Relaxed structures from a DFT study of interstitial H near the interface of pseudomorphic Si0.5Ge0.5 on Si(001)

They can include metastable forms and reference structures, such as a clean host or a free molecule. Learned potentials proposed many of the starting structures, and made any amorphous part.

A periodic cell (Ge120HSi360, net moment 1 μB), relaxed in HSE06:
481
Lattice="12.174 12.174 0 -12.174 12.174 0 0 0 33.1968" pbc="T T T"
Si -0.584 1.821 0.676
Ge -1.831 5.475 0.67
Ge 1.832 6.672 0.719
Si -6.712 7.972 0.691
Si 5.462 7.972 0.69
Ge -3.06 9.167 0.706
Ge 9.113 9.166 0.704
Ge 0.628 10.315 0.705
Si -7.908 11.576 0.729
Si 4.266 11.577 0.729
Ge -4.269 12.774 0.694
Ge 7.906 12.774 0.692
Si -0.585 13.996 0.678
Si -9.132 15.198 0.734
Si 3.042 15.198 0.735
Si -5.507 16.445 0.675
Si 6.67 16.444 0.673
Ge -1.833 17.649 0.67
Ge 1.831 18.847 0.719
Ge 0.626 22.487 0.702
Ge 0.024 0.023 2.113
Ge -1.179 3.63 2.1
Si 2.411 4.817 2.113
Ge -6.102 6.115 2.053
Ge 6.07 6.115 2.054
Ge -2.389 7.321 2.132
Si 1.227 8.499 2.127
Si -7.282 9.768 2.098
Si 4.892 9.768 2.097
Si -3.698 10.966 2.129
Si 8.476 10.965 2.128
Ge 0.024 12.199 2.115
Si -8.523 13.384 2.113
Si 3.651 13.384 2.113
Ge -4.929 14.631 2.11
Ge 7.246 14.63 2.109
Ge -1.179 15.805 2.101
Si 2.411 16.991 2.113
Ge -2.39 19.495 2.132
Si 1.226 20.673 2.126
Si 0.625 4.259 3.522
Ge 4.227 5.477 3.501
Ge -4.278 6.732 3.528
Si -0.537 7.88 3.52
Ge -9.118 9.153 3.509
Ge 3.056 9.153 3.51
Si -5.495 10.366 3.512
Si 6.679 10.366 3.511
Ge -1.859 11.558 3.51
Ge 10.315 11.558 3.509
Si -10.311 12.791 3.515
Si 1.864 12.792 3.516
Si -6.733 13.965 3.519
Si 5.441 13.965 3.518
Ge -3.05 15.218 3.523
Ge 9.125 15.218 3.522
Si 0.625 16.433 3.522
Ge 4.228 17.65 3.5
Ge -4.278 18.907 3.528
Si -0.538 20.054 3.52
Ge 1.222 2.429 4.944
Si 0.024 6.065 4.887
Si 3.645 7.307 4.901
Si -4.891 8.567 4.895
Si 7.282 8.567 4.895
Ge -1.182 9.701 4.907
Si -9.708 11.007 4.904
Si 2.466 11.008 4.905
Si -6.096 12.173 4.899
Si 6.078 12.173 4.899
Ge 1.223 14.603 4.944
Ge -7.315 15.793 4.943
Ge 4.86 15.793 4.943
Si 0.024 18.239 4.887
Si 3.646 19.481 4.899
Ge -1.182 21.875 4.906
Ge -3.679 4.875 4.965
Ge -2.453 13.387 4.994
Ge 9.721 13.387 4.993
Ge -3.68 17.049 4.966
Ge -1.78 5.477 6.347
Ge 1.843 6.66 6.312
Ge -6.701 7.903 6.289
Ge 5.472 7.904 6.29
Ge -3.054 9.089 6.322
Ge 0.645 10.422 6.335
Si -7.909 11.598 6.275
Si 4.265 11.599 6.276
Si -4.33 12.79 6.327
Si 7.844 12.791 6.327
Ge -1.779 17.651 6.347
Ge 1.844 18.833 6.311
Ge -3.054 21.263 6.322
Ge 0.644 22.595 6.333
Si -0.6 1.815 6.375
Si 3.035 3.056 6.366
Si -0.599 13.989 6.375
Si 3.036 15.23 6.366
Si -5.491 16.391 6.354
Si 6.685 16.391 6.353
Si -1.183 3.625 7.723
Si 2.463 4.849 7.746
Ge 1.201 8.524 7.736
Ge -7.323 9.779 7.697
Ge 4.85 9.779 7.698
Ge -3.625 10.988 7.721
Ge 8.549 10.988 7.721
Ge -8.518 13.388 7.742
Ge 3.657 13.389 7.744
Si -4.914 14.586 7.715
Si 7.259 14.587 7.715
Si -1.181 15.798 7.723
Si 2.465 17.023 7.746
Ge 6.084 18.223 7.75
Ge 1.202 20.697 7.734
Si 0.006 0.038 7.782
Si -2.456 7.277 7.756
Si 0.007 12.214 7.785
Ge -6.093 18.224 7.752
Si -2.455 19.451 7.756
Si 4.244 5.439 9.15
Si -4.252 6.691 9.122
Ge -5.474 10.368 9.149
Ge 6.7 10.368 9.149
Si -1.792 11.546 9.139
Si 10.381 11.546 9.138
Si -6.69 14.037 9.144
Si 5.485 14.038 9.145
Ge -3.045 15.184 9.073
Ge 9.128 15.186 9.075
Si 4.249 17.611 9.148
Si -4.252 18.864 9.121
Ge 0.629 4.236 9.156
Ge -0.649 7.901 9.18
Ge -9.139 9.15 9.177
Ge 3.034 9.151 9.178
Si -10.356 12.79 9.156
Si 1.82 12.794 9.16
Ge 0.632 16.408 9.155
Ge -0.647 20.074 9.179
Ge -3.658 4.867 10.515
Si -9.772 10.998 10.531
Si 2.402 10.998 10.534
Ge -2.435 13.353 10.549
Ge 9.738 13.353 10.548
Si -7.342 15.809 10.531
Si 4.835 15.811 10.534
Ge -3.657 17.038 10.511
Si -1.259 21.925 10.549
Si 1.265 2.409 10.566
Si 0.036 6.074 10.56
Ge 3.66 7.259 10.579
Ge -4.859 8.495 10.563
Ge 7.314 8.494 10.561
Si -1.26 9.752 10.551
Ge -6.064 12.236 10.575
Ge 6.109 12.236 10.575
Si 1.269 14.587 10.572
Si 0.04 18.246 10.558
Ge 3.667 19.432 10.574
Ge -1.802 5.489 11.945
Ge 0.585 10.361 11.933
Ge -7.959 11.6 11.948
Ge 4.216 11.601 11.949
Si -9.123 15.211 11.949
Ge -5.505 16.386 11.948
Ge -1.798 17.659 11.939
Ge 0.586 22.535 11.931
Ge -0.569 1.802 11.967
Si 1.822 6.63 11.965
Si -6.68 7.878 11.967
Si 5.493 7.877 11.965
Si -3.048 9.183 11.957
Si 9.126 9.181 11.954
Si -4.235 12.79 12.009
Si 7.938 12.79 12.009
Ge -0.567 13.975 11.97
Si 3.056 15.219 11.958
Ge 6.668 16.391 11.954
Si 1.832 18.8 11.958
Si 2.429 4.831 13.349
Ge 1.218 8.479 13.336
Ge -7.284 9.723 13.336
Ge 4.888 9.721 13.334
Si -8.526 13.428 13.35
Ge 1.233 20.649 13.322
Ge -1.216 3.65 13.409
Ge 6.058 6.066 13.404
Ge -2.482 7.34 13.363
Si -3.61 10.979 13.356
Si 8.563 10.977 13.352
Si -0.013 12.148 13.387
Si 3.65 13.43 13.352
Si -4.838 14.592 13.375
Si 7.335 14.593 13.377
Ge -1.211 15.824 13.408
Si 2.44 17.016 13.362
Ge 6.059 18.246 13.412
Ge -2.478 19.509 13.354
Si -0.015 24.323 13.384
Ge -10.346 12.786 14.742
Ge 1.832 12.784 14.744
Si 0.638 4.269 14.759
Si 4.207 5.424 14.771
Si -4.265 6.66 14.791
Ge -0.631 7.945 14.804
Ge 3.066 9.066 14.789
Ge -5.436 10.375 14.767
Ge 6.738 10.371 14.762
Si -1.815 11.553 14.758
Si 10.358 11.552 14.753
Ge -6.69 13.997 14.772
Ge 5.483 14.003 14.777
Si -3.072 15.232 14.777
Si 9.099 15.234 14.78
Si 0.644 16.441 14.759
Si 4.215 17.62 14.796
Si -4.262 18.826 14.779
Ge -0.614 20.106 14.779
Ge 3.067 21.245 14.791
Ge 1.219 2.461 16.193
Si -3.659 4.861 16.169
Ge 0.011 6.065 16.194
Si 3.644 7.213 16.165
Ge -4.856 8.491 16.193
Ge 7.32 8.481 16.179
Si -1.228 9.784 16.19
Ge -9.729 10.946 16.201
Ge 2.448 10.942 16.202
Si -6.088 12.172 16.194
Si 6.086 12.171 16.19
Ge -2.447 13.388 16.16
Ge 9.723 13.386 16.16
Ge 1.226 14.635 16.194
Si -7.31 15.835 16.171
Si 4.867 15.841 16.181
Si -3.657 17.031 16.163
Ge 0.017 18.236 16.189
Si 3.658 19.419 16.198
Si -1.205 21.943 16.156
Si 5.447 7.841 17.522
Si -5.481 16.43 17.531
Si 6.691 16.443 17.541
Si -2.984 21.285 17.529
Si -0.623 1.83 17.579
Si -1.854 5.454 17.561
Si 1.85 6.69 17.582
Si -6.718 7.891 17.568
Si -3.016 9.139 17.573
Si 0.585 10.35 17.574
Si -7.883 11.568 17.577
Si 4.297 11.566 17.577
Si -4.283 12.767 17.565
Si 7.882 12.771 17.566
Si -0.616 14 17.576
Si -9.095 15.226 17.572
Si 3.082 15.227 17.578
Si -1.847 17.619 17.555
Si 1.849 18.868 17.584
Si 0.58 22.525 17.569
Si -1.232 3.649 18.934
Si 2.446 4.863 18.936
Si -2.425 7.299 18.918
Si 1.217 8.522 18.923
Si -7.305 9.73 18.925
Si 4.835 9.664 18.852
Si 8.577 10.93 18.861
Si -3.656 10.952 18.928
Si -0.004 12.177 18.932
Si 12.164 12.179 18.93
Si -8.512 13.393 18.927
Si 3.662 13.389 18.934
Si -4.876 14.606 18.908
Si 7.301 14.616 18.916
Si -1.227 15.816 18.932
Si 2.447 17.044 18.941
Si -6.084 18.237 18.917
Si 6.088 18.257 18.928
Si -2.418 19.461 18.91
Si 1.213 20.7 18.922
Si 6.806 9.992 20.028
Si 0.606 4.261 20.282
Si 4.27 5.469 20.291
Si -4.257 6.702 20.28
Si -0.603 7.901 20.286
Si 3.043 9.131 20.287
Si -9.142 9.155 20.283
Si -5.479 10.339 20.287
Si -1.829 11.559 20.288
Si 10.339 11.566 20.292
Si -10.351 12.793 20.279
Si 1.826 12.791 20.285
Si -6.691 14.004 20.287
Si 5.452 14.101 20.285
Si -3.047 15.187 20.281
Si 9.117 15.224 20.291
Si 0.607 16.434 20.283
Si 4.255 17.693 20.299
Si -4.239 18.816 20.267
Si -0.604 20.073 20.281
H 6.373 11.258 20.951
Si 1.212 2.439 21.643
Si -3.656 4.881 21.648
Si 0.004 6.083 21.649
Si 3.653 7.301 21.64
Si -4.868 8.521 21.649
Si -1.216 9.732 21.641
Si -9.746 10.974 21.645
Si 2.435 10.965 21.64
Si -6.087 12.172 21.641
Si -2.437 13.376 21.649
Si 9.728 13.398 21.645
Si 1.213 14.614 21.648
Si -3.642 17.006 21.64
Si 0.003 18.257 21.648
Si 3.642 19.514 21.649
Si -1.218 21.907 21.636
Si 7.336 8.428 21.653
Si -7.301 15.823 21.653
Si 4.853 15.886 21.667
Si 5.974 12.524 21.903
Si -0.616 1.833 23.004
Si 3.039 3.047 23.004
Si -1.826 5.482 23.006
Si 1.828 6.699 23.005
Si -6.698 7.925 23.007
Si 5.473 7.915 23
Si -3.041 9.131 23.007
Si 9.134 9.134 23
Si 0.608 10.353 23.002
Si -7.916 11.574 23.001
Si -4.265 12.779 23.007
Si -0.613 14.003 23.005
Si 3.032 15.232 23.012
Si -5.475 16.435 23.006
Si 6.697 16.455 23.017
Si -1.827 17.649 23.002
Si 1.823 18.88 23.007
Si 0.602 22.529 23
Si 4.197 11.596 23.07
Si 7.946 12.841 23.077
Si -1.22 3.66 24.369
Si 2.435 4.874 24.364
Si -6.089 6.103 24.373
Si 6.087 6.09 24.363
Si -2.433 7.308 24.367
Si 1.218 8.528 24.36
Si -7.307 9.75 24.363
Si 4.874 9.746 24.362
Si -3.655 10.956 24.367
Si 8.515 10.955 24.368
Si -0.005 12.179 24.366
Si 12.164 12.18 24.361
Si -8.526 13.397 24.362
Si 3.617 13.425 24.404
Si -4.87 14.609 24.365
Si 7.314 14.655 24.408
Si -1.219 15.829 24.367
Si 2.427 17.056 24.37
Si -2.436 19.479 24.361
Si 1.21 20.705 24.363
Si 0.608 4.271 25.724
Si 4.261 5.481 25.722
Si -4.259 6.706 25.731
Si -0.608 7.922 25.725
Si -9.135 9.138 25.718
Si 3.043 9.139 25.718
Si -5.483 10.353 25.724
Si 6.691 10.354 25.728
Si -1.831 11.57 25.726
Si 10.341 11.573 25.725
Si -10.354 12.791 25.718
Si -6.699 14.004 25.721
Si 5.473 14.014 25.733
Si -3.045 15.219 25.725
Si 0.601 16.448 25.729
Si 4.258 17.658 25.727
Si -4.262 18.873 25.722
Si -0.615 20.096 25.724
Si -3.032 3.075 25.757
Si 1.797 12.806 25.751
Si 1.216 2.444 27.08
Si -3.648 4.892 27.107
Si -0.001 6.097 27.086
Si 3.648 7.311 27.076
Si -4.873 8.53 27.086
Si 7.301 8.524 27.081
Si -1.22 9.746 27.086
Si -9.743 10.965 27.075
Si 2.431 10.967 27.078
Si -6.091 12.179 27.08
Si 6.082 12.183 27.083
Si -2.437 13.396 27.088
Si 9.737 13.4 27.09
Si 1.2 14.631 27.102
Si -7.304 15.829 27.081
Si 4.868 15.836 27.092
Si -3.655 17.045 27.083
Si -0.007 18.273 27.088
Si 3.645 19.486 27.078
Si -1.224 21.922 27.085
Si -0.605 1.833 28.443
Si 3.043 3.051 28.439
Si 1.826 6.707 28.443
Si -6.702 7.913 28.436
Si 5.473 7.912 28.434
Si -3.049 9.14 28.447
Si 9.122 9.139 28.445
Si 0.61 10.359 28.438
Si -7.918 11.571 28.436
Si 4.256 11.573 28.438
Si -4.269 12.788 28.441
Si 7.906 12.79 28.443
Si 3.04 15.229 28.447
Si -5.48 16.434 28.444
Si -1.832 17.657 28.445
Si 1.823 18.881 28.444
Si 0.609 22.533 28.436
Si -1.821 5.494 28.457
Si -0.618 14.012 28.455
Si 6.695 16.44 28.452
Si 0.011 0.009 29.8
Si -1.214 3.657 29.804
Si 2.439 4.879 29.799
Si 6.077 6.086 29.797
Si -2.442 7.316 29.809
Si 1.217 8.538 29.799
Si -7.309 9.74 29.787
Si 4.866 9.74 29.786
Si -3.657 10.968 29.804
Si 8.515 10.967 29.803
Si 0.01 12.184 29.802
Si -8.526 13.397 29.796
Si 3.648 13.398 29.799
Si -4.878 14.607 29.807
Si 7.297 14.609 29.809
Si -1.224 15.834 29.811
Si 2.436 17.057 29.804
Si 6.077 18.264 29.803
Si -2.448 19.483 29.8
Si 1.215 20.712 29.798
Si 10.354 11.578 31.148
Si -0.616 20.097 31.145
Si -3.043 3.042 31.158
Si 0.621 4.259 31.157
Si 4.258 5.484 31.17
Si -4.277 6.702 31.161
Si -0.612 7.928 31.151
Si -9.127 9.138 31.157
Si 3.049 9.138 31.157
Si -5.493 10.353 31.151
Si 6.681 10.353 31.151
Si -1.82 11.579 31.15
Si -10.337 12.784 31.171
Si 1.836 12.785 31.172
Si -6.712 14.006 31.166
Si 5.463 14.007 31.168
Si -3.05 15.217 31.163
Si 0.617 16.434 31.159
Si 4.257 17.66 31.174
Si -4.279 18.874 31.159
Si 1.237 2.438 32.532
Si -3.691 4.858 32.503
Si 0.006 6.095 32.485
Si 3.668 7.323 32.52
Si -4.898 8.529 32.512
Si 7.275 8.528 32.511
Si -1.219 9.754 32.5
Si -9.701 10.962 32.528
Si 2.474 10.962 32.528
Si -6.121 12.168 32.513
Si 6.053 12.168 32.513
Si -2.408 13.4 32.519
Si 9.767 13.399 32.517
Si 1.235 14.613 32.532
Si -7.331 15.825 32.537
Si 4.843 15.826 32.538
Si -3.695 17.034 32.505
Si 0.003 18.27 32.485
Si 3.667 19.499 32.522
Si -1.221 21.925 32.495
